Relaxed structures from a DFT study of a W vacancy in a stack of orthorhombic Hf0.5Zr0.5O2 between W(001) electrodes with 6.0 more O per nm²

They can include metastable forms and reference structures, such as a clean host or a free molecule. Learned potentials proposed many of the starting structures, and made any amorphous part.

A periodic cell (Hf30O136W77Zr30), relaxed in r2SCAN:
273
Lattice="11.3919 0 0 0.3881 11.6729 0 0.3466 0.543 26.3883" pbc="T T T"
W 9.398 4.891 0.038
W 11.277 7.55 0.019
W 8.614 9.376 0.032
W 1.627 10.319 0.034
W 10.062 0.343 0.148
W 3.087 1.458 0.09
W 0.536 3.16 0.086
W 2.395 5.876 0.078
W 6.81 6.781 0.058
W 4.179 8.68 0.06
W 7.159 4.496 1.547
W 0.873 0.884 1.585
W 5.306 1.901 1.564
W 9.687 2.621 1.614
W 2.744 3.687 1.59
W 11.534 5.351 1.627
W 4.584 6.396 1.603
W 9.023 7.144 1.609
W 2.017 8.129 1.583
W 6.411 9.062 1.566
W 10.82 9.803 1.587
W 3.878 10.885 1.605
W 8.253 11.672 1.594
W 10.078 0.421 3.22
W 3.107 1.386 3.211
W 7.508 2.253 3.17
W 0.517 3.133 3.23
W 4.945 4.08 3.152
W 9.344 4.928 3.189
W 2.368 5.864 3.204
W 6.808 6.759 3.158
W 11.206 7.628 3.201
W 4.237 8.58 3.181
W 8.642 9.422 3.176
W 1.661 10.342 3.204
W 6.068 11.263 3.172
W 0.911 0.908 4.733
W 5.314 1.799 4.713
W 2.72 3.604 4.695
W 7.141 4.484 4.69
W 4.597 6.302 4.691
W 9.024 7.196 4.748
W 2.02 8.079 4.712
W 6.458 8.996 4.71
W 10.857 9.888 4.716
W 3.892 10.795 4.74
W 9.706 2.703 4.755
W 11.547 5.391 4.754
W 8.268 11.664 4.756
W 6.854 6.739 6.237
W 10.069 0.513 6.342
W 7.475 2.217 6.293
W 4.884 4.046 6.261
W 9.315 4.932 6.312
W 2.352 5.827 6.347
W 4.263 8.473 6.275
W 8.694 9.443 6.322
W 1.732 10.311 6.341
W 6.103 11.193 6.333
W 3.155 1.3 6.376
W 0.505 3.166 6.395
W 11.232 7.638 6.354
W 2.716 3.568 7.708
W 4.744 6.283 7.747
W 0.895 0.878 7.799
W 7.094 4.385 7.802
W 2.074 8.081 7.794
W 6.492 8.904 7.768
W 10.875 10 7.758
W 5.443 1.872 7.851
W 11.39 5.488 7.871
W 4.015 10.466 7.94
W 9.642 2.723 7.97
W 8.303 11.544 8.071
O 6.112 0.791 9.298
O 8.188 3.817 9.33
O 6.177 5.423 9.337
O 9.703 6.322 9.283
O 8.913 1.146 9.441
O 5.307 9.463 9.369
O 11.847 11.396 9.379
O 1.675 1.818 9.507
O 2.716 4.26 9.508
O 4.048 6.788 9.509
O 7.395 7.933 9.495
O 10.477 9.073 9.462
O 0.59 5.598 9.822
O 1.662 8.216 9.774
O 3.295 10.722 9.814
O 4.907 3.021 9.91
O 10.587 3.083 9.873
O 8.203 10.578 9.911
Zr 8.066 6.115 10.338
Zr 11.172 7.418 10.466
Zr 3.535 8.616 10.462
Zr 10.159 10.848 10.516
Zr 1.023 3.717 10.582
Zr 4.334 4.971 10.575
Zr 1.658 0.253 10.795
Zr 8.841 2.554 10.94
Zr 6.896 9.315 10.899
Zr 5.172 1.417 11.046
O 7.025 1.99 11.848
O 9.679 6.612 11.848
O 8.212 4.452 11.854
O 3.618 6.769 11.911
O 5.101 8.897 11.926
O 10.543 9.124 11.91
O 6.153 11.253 11.889
O 1.167 2.03 12.026
O 2.81 4.218 11.966
O 11.909 11.273 11.971
O 3.355 0.626 12.105
O 7.228 7.401 12.077
O 9.164 0.49 12.176
O 2.698 9.743 12.249
O 5.593 5.147 12.29
O 0.381 4.756 12.418
O 0.984 7.436 12.397
O 8.087 9.812 12.55
O 9.969 2.811 12.648
O 4.816 2.585 12.743
Hf 2.058 5.87 13.131
Hf 5.313 7.082 13.114
Hf 0.845 9.403 13.142
Hf 4.491 10.512 13.144
Hf 6.565 3.611 13.227
Hf 9.889 4.827 13.167
Hf 9.077 8.145 13.171
Hf 7.783 11.779 13.177
Hf 11.015 1.173 13.287
Hf 2.849 2.504 13.278
O 7.216 1.827 14.403
O 8.101 4.338 14.441
O 9.617 6.469 14.435
O 3.616 6.616 14.437
O 5.12 8.815 14.393
O 6.012 11.329 14.409
O 1.149 1.936 14.532
O 2.697 4.133 14.525
O 10.515 8.938 14.464
O 0.619 11.104 14.459
O 6.062 6.171 14.858
O 7.83 8.189 14.901
O 1.589 8.508 14.915
O 3.351 10.562 14.869
O 9.884 1.185 15.008
O 3.593 1.506 14.982
O 10.527 3.901 15.025
O 0.951 5.876 14.954
O 8.474 10.897 14.951
O 5.493 3.587 15.059
Zr 5.503 1.526 15.713
Zr 8.829 2.774 15.727
Zr 7.911 6.184 15.733
Zr 3.456 8.496 15.719
Zr 6.779 9.747 15.695
Zr 1.929 0.381 15.803
Zr 0.994 3.864 15.814
Zr 4.331 5.092 15.774
Zr 11.285 7.395 15.752
Zr 10.349 10.827 15.782
O 7.314 1.99 16.991
O 8.201 4.503 17.009
O 9.733 6.676 17.008
O 3.744 6.854 17.032
O 5.271 9.009 16.981
O 10.671 9.158 17.023
O 0.768 11.359 17.015
O 6.161 11.503 16.978
O 1.32 2.183 17.087
O 2.843 4.36 17.102
O 2.82 9.543 17.434
O 7.999 9.781 17.442
O 3.104 0.443 17.547
O 4.87 2.484 17.509
O 10.023 2.787 17.508
O 0.391 4.864 17.549
O 5.559 5.132 17.499
O 7.295 7.177 17.498
O 1.087 7.439 17.504
O 9.753 11.829 17.547
Hf 7.848 11.784 18.245
Hf 11.088 1.228 18.304
Hf 3.001 2.468 18.343
Hf 6.597 3.542 18.257
Hf 9.88 4.795 18.286
Hf 5.421 7.114 18.311
Hf 9.014 8.209 18.282
Hf 0.958 9.459 18.267
Hf 4.566 10.528 18.27
Hf 2.106 5.883 18.367
O 7.233 1.772 19.541
O 10.554 8.93 19.549
O 0.669 11.102 19.525
O 6.091 11.243 19.524
O 1.211 1.901 19.645
O 8.127 4.254 19.555
O 9.618 6.447 19.567
O 3.657 6.545 19.616
O 5.125 8.769 19.55
O 2.677 4.071 19.679
O 9.941 1.2 20.035
O 3.691 1.46 20.041
O 5.43 3.524 19.968
O 10.601 3.841 20.001
O 6.098 6.157 20.037
O 7.866 8.194 20.021
O 1.639 8.473 19.962
O 3.391 10.499 20.008
O 8.524 10.827 19.978
O 0.964 5.849 20.107
Zr 5.581 1.453 20.798
Zr 8.896 2.74 20.837
Zr 11.296 7.414 20.83
Zr 10.37 10.827 20.78
Zr 2.398 12.03 20.839
Zr 4.402 4.987 20.899
Zr 7.932 6.177 20.88
Zr 3.461 8.497 20.878
Zr 6.838 9.728 20.875
Zr 0.988 3.807 20.986
O 8.28 4.494 22.139
O 5.306 9.021 22.142
O 10.697 9.204 22.133
O 0.831 11.265 22.058
O 6.256 11.503 22.104
O 7.43 1.98 22.194
O 9.823 6.671 22.166
O 3.78 6.833 22.223
O 1.418 2.105 22.297
O 2.918 4.325 22.325
O 4.996 2.581 22.416
O 10.314 2.902 22.42
O 5.748 5.149 22.483
O 1.228 7.603 22.452
O 8.147 9.823 22.513
O 9.827 11.972 22.493
O 3.649 12.1 22.536
O 0.486 5.01 22.644
O 7.375 7.276 22.599
O 2.863 9.566 22.573
Hf 11.097 1.176 23.25
Hf 2.151 6.058 23.343
Hf 0.961 9.582 23.339
Hf 3.241 2.37 23.368
Hf 6.666 3.54 23.382
Hf 9.95 4.811 23.384
Hf 5.522 7.067 23.404
Hf 9.146 8.233 23.448
Hf 7.93 11.768 23.405
Hf 4.62 10.516 23.454
O 10.878 8.722 24.64
O 6.292 10.974 24.608
O 0.967 11.309 24.624
O 5.164 3.718 24.746
O 8.306 3.817 24.668
O 9.391 6.328 24.686
O 5.068 8.58 24.678
O 3.7 5.954 24.786
O 9.112 10.922 24.841
O 4.074 1.2 24.862
O 7.031 1.574 24.896
O 10.165 1.726 24.892
O 2.114 2.947 25.01
O 6.374 6.142 25.032
O 1.474 7.126 25.039
O 11.06 4.451 25.102
O 8.009 8.554 25.107
O 3.311 10.236 25.084
W 5.275 4.78 26.316
W 6.402 11.945 26.326
W 7.871 2.819 26.364

A periodic cell (Hf30O136W77Zr30), relaxed in r2SCAN:
273
Lattice="11.3919 0 0 0.3881 11.6729 0 0.3466 0.543 26.3883" pbc="T T T"
W 3.289 1.37 0.02
W 5.132 4.07 0.005
W 11.425 7.51 0.035
W 8.788 9.227 0.012
W 10.275 0.214 0.116
W 0.705 3.102 0.084
W 9.59 4.794 0.091
W 2.55 5.801 0.063
W 6.999 6.593 0.069
W 4.384 8.577 0.078
W 1.793 10.191 0.079
W 5.535 1.764 1.538
W 1.117 0.801 1.568
W 9.925 2.511 1.628
W 2.972 3.59 1.593
W 7.385 4.355 1.57
W 4.798 6.276 1.605
W 9.237 7.026 1.641
W 2.228 8.007 1.61
W 6.632 8.915 1.589
W 11.03 9.692 1.613
W 4.102 10.776 1.588
W 8.497 11.522 1.6
W 0.369 5.255 1.651
W 10.315 0.3 3.21
W 3.329 1.276 3.178
W 7.738 2.126 3.177
W 0.751 3.023 3.228
W 5.18 3.959 3.17
W 9.584 4.803 3.245
W 2.599 5.742 3.213
W 7.033 6.63 3.207
W 11.432 7.499 3.229
W 4.461 8.456 3.191
W 8.861 9.286 3.196
W 1.885 10.226 3.204
W 6.286 11.133 3.166
W 1.14 0.775 4.715
W 5.531 1.678 4.672
W 2.952 3.464 4.73
W 7.4 4.39 4.719
W 4.843 6.182 4.714
W 2.252 7.962 4.737
W 6.687 8.861 4.733
W 11.089 9.744 4.734
W 4.105 10.676 4.731
W 8.497 11.52 4.736
W 9.949 2.575 4.759
W 0.392 5.265 4.78
W 9.261 7.072 4.796
W 10.322 0.332 6.3
W 7.72 2.098 6.292
W 5.148 3.905 6.261
W 2.64 5.686 6.299
W 4.504 8.381 6.275
W 8.922 9.314 6.333
W 6.306 11.115 6.313
W 3.32 1.195 6.355
W 0.747 2.997 6.377
W 7.117 6.635 6.383
W 11.481 7.492 6.376
W 1.942 10.176 6.352
W 9.599 4.828 6.466
W 7.259 4.195 7.708
W 1.126 0.795 7.82
W 5.533 1.676 7.765
W 4.826 6.11 7.795
W 6.654 8.89 7.811
W 11.093 9.858 7.799
W 9.863 2.353 7.906
W 0.531 5.272 7.859
W 2.38 7.89 7.854
W 4.124 10.431 7.924
W 3.134 3.545 7.96
W 8.545 11.443 7.975
O 8.386 5.899 8.09
O 3.714 6.944 9.285
O 6.009 0.969 9.421
O 9.051 1.051 9.395
O 2.092 4.588 9.408
O 5.351 9.421 9.358
O 0.524 11.172 9.431
O 1.659 1.766 9.513
O 7.889 3.84 9.55
O 7.475 7.946 9.55
O 10.412 8.965 9.496
O 5.853 5.613 9.616
O 11.234 5.666 9.718
O 10.472 3.027 9.846
O 4.196 3.092 9.842
O 1.605 8.261 9.791
O 8.147 10.568 9.819
O 3.374 10.825 9.801
Zr 7.764 5.991 10.22
Zr 3.466 8.751 10.445
Zr 3.985 5.15 10.502
Zr 10.116 10.816 10.492
Zr 11.224 7.501 10.6
Zr 0.734 3.762 10.688
Zr 1.973 11.886 10.834
Zr 8.686 2.531 10.895
Zr 6.826 9.354 10.904
Zr 4.957 1.543 11.032
O 9.508 6.673 11.69
O 6.846 2.097 11.819
O 3.472 6.868 11.836
O 2.6 4.293 11.947
O 8.031 4.532 11.906
O 4.997 8.986 11.927
O 10.459 9.174 11.948
O 6.02 11.366 11.863
O 1.037 2.076 12.006
O 11.761 11.351 12.005
O 9.007 0.56 12.113
O 3.232 0.699 12.15
O 7.076 7.461 12.114
O 2.555 9.884 12.188
O 5.366 5.213 12.301
O 11.606 4.914 12.374
O 0.907 7.529 12.437
O 9.873 2.896 12.543
O 7.985 9.888 12.536
O 4.658 2.695 12.717
Hf 9.697 4.902 13.125
Hf 5.204 7.135 13.086
Hf 8.948 8.184 13.127
Hf 4.399 10.588 13.147
Hf 6.409 3.722 13.203
Hf 1.961 5.927 13.168
Hf 0.734 9.515 13.2
Hf 7.644 11.871 13.15
Hf 10.868 1.252 13.277
Hf 2.71 2.568 13.275
O 7.078 1.901 14.381
O 7.973 4.403 14.45
O 9.495 6.536 14.379
O 3.496 6.684 14.417
O 5.006 8.883 14.393
O 5.894 11.391 14.403
O 1.017 1.994 14.517
O 2.555 4.206 14.51
O 10.392 8.996 14.47
O 11.877 11.181 14.486
O 5.952 6.239 14.84
O 3.217 10.63 14.839
O 7.728 8.254 14.883
O 1.483 8.583 14.926
O 8.354 10.972 14.931
O 9.733 1.255 14.974
O 3.474 1.581 14.971
O 10.412 3.952 14.958
O 0.826 5.947 14.951
O 5.362 3.654 15.053
Zr 5.389 1.595 15.71
Zr 8.707 2.85 15.721
Zr 7.795 6.259 15.729
Zr 3.361 8.568 15.72
Zr 6.685 9.809 15.687
Zr 1.811 0.448 15.802
Zr 0.851 3.93 15.816
Zr 4.225 5.159 15.772
Zr 11.176 7.474 15.76
Zr 10.209 10.89 15.798
O 7.209 2.063 16.985
O 8.109 4.576 17.015
O 9.629 6.748 16.998
O 3.653 6.924 17.02
O 5.173 9.08 16.982
O 10.581 9.23 17.043
O 0.663 11.433 17.032
O 6.068 11.568 16.974
O 1.221 2.25 17.073
O 2.735 4.432 17.084
O 2.72 9.617 17.418
O 7.925 9.842 17.418
O 3.014 0.507 17.518
O 4.772 2.559 17.493
O 9.944 2.858 17.474
O 11.675 4.939 17.541
O 5.467 5.197 17.483
O 7.197 7.253 17.484
O 0.994 7.505 17.5
O 9.646 11.917 17.534
Hf 7.748 11.843 18.247
Hf 10.984 1.298 18.308
Hf 2.907 2.532 18.323
Hf 6.504 3.606 18.26
Hf 9.78 4.859 18.302
Hf 5.328 7.179 18.311
Hf 8.922 8.271 18.302
Hf 0.876 9.515 18.287
Hf 4.467 10.595 18.267
Hf 2.018 5.951 18.36
O 7.138 1.818 19.545
O 6 11.289 19.524
O 1.124 1.957 19.631
O 8.044 4.289 19.562
O 9.529 6.496 19.586
O 3.582 6.595 19.596
O 5.036 8.823 19.558
O 10.477 8.963 19.579
O 11.962 11.153 19.55
O 2.592 4.131 19.657
O 8.457 10.863 19.945
O 9.847 1.246 20.038
O 3.609 1.517 19.994
O 5.338 3.567 19.956
O 10.53 3.881 19.994
O 6.033 6.2 20.014
O 7.767 8.237 20.02
O 1.575 8.521 19.968
O 3.284 10.552 19.979
O 0.883 5.902 20.1
Zr 5.483 1.494 20.8
Zr 8.819 2.791 20.849
Zr 10.278 10.866 20.8
Zr 2.3 12.081 20.817
Zr 4.335 5.051 20.868
Zr 7.846 6.23 20.917
Zr 11.25 7.465 20.861
Zr 3.396 8.574 20.93
Zr 6.733 9.773 20.87
Zr 0.92 3.857 20.978
O 8.281 4.552 22.148
O 5.225 9.142 22.149
O 0.781 11.343 22.118
O 6.263 11.565 22.105
O 7.399 2.037 22.215
O 9.789 6.741 22.213
O 3.776 6.875 22.2
O 10.685 9.267 22.174
O 1.364 2.146 22.296
O 2.879 4.366 22.289
O 3.274 0.478 22.391
O 4.97 2.619 22.424
O 10.28 2.928 22.432
O 5.74 5.15 22.435
O 8.132 9.835 22.438
O 1.228 7.67 22.463
O 9.782 12.01 22.505
O 11.84 5.068 22.625
O 7.329 7.309 22.639
O 2.804 9.669 22.598
Hf 11.019 1.234 23.295
Hf 3.19 2.386 23.309
Hf 2.144 6.099 23.324
Hf 6.642 3.586 23.384
Hf 9.938 4.83 23.417
Hf 9.111 8.313 23.44
Hf 0.928 9.645 23.393
Hf 7.914 11.748 23.405
Hf 5.48 6.993 23.489
Hf 4.584 10.664 23.483
O 8.329 3.731 24.617
O 6.299 10.958 24.616
O 3.91 1.044 24.712
O 3.768 6.011 24.676
O 5.244 8.52 24.725
O 10.908 8.685 24.693
O 0.905 11.392 24.75
O 5.172 3.592 24.803
O 9.426 6.24 24.791
O 9.088 10.721 24.762
O 9.976 1.643 24.948
O 7.146 1.445 24.959
O 2.207 2.971 24.988
O 6.462 5.979 25.025
O 11.16 4.363 25.097
O 1.544 7.059 25.062
O 8.078 8.441 25.147
O 3.39 10.117 25.087
W 8.167 2.69 26.317
W 6.69 11.839 26.376

A periodic cell (Hf30O136W77Zr30), relaxed in r2SCAN:
273
Lattice="11.3919 0 0 0.3881 11.6729 0 0.3466 0.543 26.3883" pbc="T T T"
W 3.243 1.4 0.037
W 11.406 7.534 0.035
W 8.763 9.267 0.021
W 10.231 0.253 0.133
W 0.673 3.131 0.09
W 9.551 4.825 0.089
W 2.513 5.818 0.066
W 6.967 6.64 0.068
W 4.34 8.611 0.071
W 1.749 10.216 0.07
W 5.487 1.802 1.543
W 1.064 0.831 1.578
W 9.875 2.547 1.644
W 2.925 3.62 1.601
W 7.344 4.392 1.574
W 4.755 6.313 1.602
W 9.196 7.06 1.648
W 2.183 8.04 1.607
W 6.592 8.957 1.581
W 10.986 9.729 1.62
W 4.056 10.809 1.59
W 8.45 11.569 1.609
W 0.32 5.287 1.658
W 10.264 0.339 3.226
W 3.276 1.309 3.189
W 7.69 2.164 3.187
W 0.697 3.058 3.245
W 5.138 3.993 3.167
W 2.554 5.774 3.212
W 6.991 6.669 3.182
W 11.389 7.532 3.233
W 4.414 8.495 3.183
W 8.819 9.319 3.196
W 1.835 10.263 3.21
W 6.239 11.171 3.167
W 9.539 4.841 3.261
W 1.082 0.815 4.733
W 5.478 1.709 4.675
W 2.906 3.501 4.735
W 7.356 4.416 4.733
W 4.803 6.219 4.704
W 2.209 7.996 4.733
W 6.639 8.906 4.715
W 11.041 9.781 4.743
W 4.054 10.713 4.734
W 8.449 11.559 4.75
W 9.893 2.618 4.8
W 0.348 5.301 4.793
W 9.216 7.095 4.815
W 10.26 0.367 6.326
W 7.644 2.111 6.292
W 5.116 3.93 6.25
W 2.617 5.729 6.303
W 7.01 6.707 6.276
W 4.445 8.429 6.274
W 8.871 9.337 6.335
W 6.258 11.142 6.313
W 3.267 1.223 6.372
W 0.684 3.043 6.405
W 11.46 7.527 6.378
W 1.897 10.21 6.36
W 9.541 4.91 6.522
W 1.041 0.822 7.828
W 5.489 1.706 7.769
W 7.234 4.285 7.777
W 4.845 6.11 7.773
W 2.351 7.927 7.849
W 6.601 8.902 7.792
W 11.056 9.875 7.799
W 3.115 3.57 7.921
W 0.542 5.316 7.865
W 4.102 10.46 7.927
W 9.683 2.39 7.976
W 8.523 11.446 8.005
O 8.679 5.686 8.534
O 7.966 3.278 9.288
O 5.989 0.889 9.39
O 9.124 0.952 9.449
O 2.169 4.591 9.421
O 6.015 5.321 9.437
O 3.885 6.92 9.354
O 5.34 9.469 9.362
O 0.523 11.162 9.432
O 1.603 1.785 9.54
O 7.389 7.944 9.539
O 10.434 8.935 9.5
O 4.233 3.025 9.763
O 11.335 5.652 9.752
O 1.65 8.212 9.793
O 8.164 10.537 9.838
O 3.356 10.827 9.809
O 10.466 3.054 9.925
Zr 7.825 6.072 10.264
Zr 3.496 8.741 10.443
Zr 4.063 5.098 10.479
Zr 10.137 10.775 10.509
Zr 11.262 7.479 10.613
Zr 0.787 3.735 10.662
Zr 1.973 11.891 10.838
Zr 8.737 2.439 10.938
Zr 6.827 9.372 10.915
Zr 4.978 1.499 11.007
O 9.531 6.654 11.689
O 6.859 2.037 11.822
O 8.092 4.441 11.777
O 2.65 4.268 11.928
O 3.506 6.823 11.85
O 5.01 8.963 11.933
O 6.031 11.334 11.865
O 1.056 2.061 12.032
O 10.491 9.14 11.962
O 11.784 11.325 12.015
O 9.038 0.529 12.14
O 3.251 0.681 12.147
O 7.11 7.482 12.133
O 5.469 5.219 12.224
O 2.581 9.855 12.203
O 11.641 4.869 12.389
O 0.938 7.503 12.443
O 8.019 9.884 12.537
O 9.874 2.854 12.649
O 4.674 2.704 12.665
Hf 9.725 4.87 13.097
Hf 5.221 7.12 13.087
Hf 8.973 8.174 13.139
Hf 6.437 3.687 13.165
Hf 1.997 5.894 13.155
Hf 0.765 9.491 13.212
Hf 4.407 10.569 13.156
Hf 7.659 11.848 13.159
Hf 10.903 1.225 13.309
Hf 2.738 2.55 13.27
O 7.11 1.89 14.378
O 7.988 4.401 14.393
O 9.522 6.513 14.363
O 3.527 6.659 14.418
O 5.029 8.866 14.395
O 5.918 11.376 14.404
O 1.045 1.982 14.537
O 2.583 4.186 14.504
O 10.418 8.979 14.481
O 11.908 11.157 14.499
O 5.975 6.223 14.834
O 7.758 8.242 14.892
O 1.51 8.563 14.935
O 3.241 10.613 14.851
O 8.376 10.959 14.941
O 9.772 1.232 15.016
O 3.508 1.559 14.958
O 5.383 3.637 15.014
O 10.424 3.963 14.987
O 0.864 5.93 14.956
Zr 5.417 1.581 15.71
Zr 8.729 2.843 15.699
Zr 7.822 6.241 15.712
Zr 3.386 8.547 15.728
Zr 6.707 9.794 15.693
Zr 1.837 0.435 15.814
Zr 0.875 3.918 15.814
Zr 4.252 5.135 15.771
Zr 11.205 7.447 15.759
Zr 10.232 10.87 15.811
O 7.235 2.046 16.979
O 8.124 4.556 16.989
O 9.651 6.723 16.988
O 3.678 6.905 17.021
O 5.196 9.063 16.983
O 10.602 9.206 17.047
O 0.687 11.415 17.038
O 6.09 11.553 16.975
O 1.244 2.236 17.081
O 2.758 4.415 17.084
O 2.744 9.598 17.426
O 7.944 9.825 17.425
O 3.039 0.493 17.524
O 4.791 2.549 17.481
O 9.953 2.838 17.478
O 11.699 4.919 17.547
O 5.49 5.177 17.478
O 7.22 7.231 17.479
O 1.016 7.487 17.504
O 9.671 11.885 17.557
Hf 11.002 1.285 18.311
Hf 2.927 2.519 18.33
Hf 6.526 3.587 18.256
Hf 9.797 4.838 18.288
Hf 5.354 7.16 18.311
Hf 8.945 8.248 18.294
Hf 0.894 9.501 18.288
Hf 4.491 10.577 18.272
Hf 7.769 11.827 18.252
Hf 2.038 5.932 18.364
O 7.155 1.807 19.541
O 8.062 4.279 19.549
O 11.983 11.139 19.55
O 6.021 11.274 19.526
O 1.143 1.942 19.636
O 9.548 6.481 19.573
O 3.6 6.58 19.598
O 5.056 8.808 19.554
O 10.492 8.954 19.576
O 2.608 4.115 19.66
O 9.868 1.235 20.045
O 3.628 1.5 20.002
O 5.355 3.555 19.953
O 10.543 3.87 19.99
O 6.049 6.186 20.016
O 7.79 8.224 20.017
O 1.588 8.507 19.969
O 3.307 10.537 19.985
O 8.469 10.856 19.963
O 0.902 5.887 20.105
Zr 5.503 1.481 20.802
Zr 8.835 2.779 20.846
Zr 10.299 10.853 20.801
Zr 2.319 12.066 20.824
Zr 4.348 5.033 20.877
Zr 7.867 6.216 20.907
Zr 11.26 7.452 20.856
Zr 3.412 8.553 20.916
Zr 6.761 9.758 20.878
Zr 0.93 3.845 20.981
O 8.276 4.536 22.142
O 5.243 9.107 22.146
O 0.789 11.321 22.106
O 6.258 11.546 22.106
O 7.402 2.02 22.208
O 9.793 6.716 22.198
O 3.772 6.863 22.202
O 10.685 9.247 22.169
O 1.37 2.132 22.298
O 2.883 4.356 22.294
O 4.97 2.607 22.423
O 10.283 2.92 22.43
O 5.735 5.149 22.45
O 3.655 12.132 22.423
O 1.219 7.649 22.467
O 8.133 9.826 22.468
O 9.789 11.996 22.509
O 0.452 5.047 22.634
O 7.337 7.296 22.629
O 2.816 9.636 22.593
Hf 11.033 1.217 23.29
Hf 3.191 2.381 23.322
Hf 2.141 6.088 23.331
Hf 6.643 3.574 23.382
Hf 9.935 4.822 23.416
Hf 9.123 8.28 23.446
Hf 0.935 9.632 23.387
Hf 7.913 11.754 23.408
Hf 5.481 7.018 23.47
Hf 4.593 10.622 23.479
O 8.32 3.755 24.626
O 6.29 10.974 24.619
O 3.92 1.081 24.744
O 3.755 6.021 24.695
O 5.193 8.556 24.701
O 10.891 8.705 24.688
O 0.918 11.375 24.719
O 5.171 3.633 24.791
O 9.42 6.268 24.767
O 9.078 10.79 24.8
O 7.118 1.483 24.95
O 10.016 1.669 24.939
O 2.182 2.989 24.992
O 6.442 6.033 25.032
O 11.135 4.392 25.107
O 1.519 7.074 25.06
O 8.066 8.475 25.141
O 3.364 10.151 25.088
W 8.103 2.729 26.335
W 5.437 4.659 26.38
W 6.643 11.869 26.373
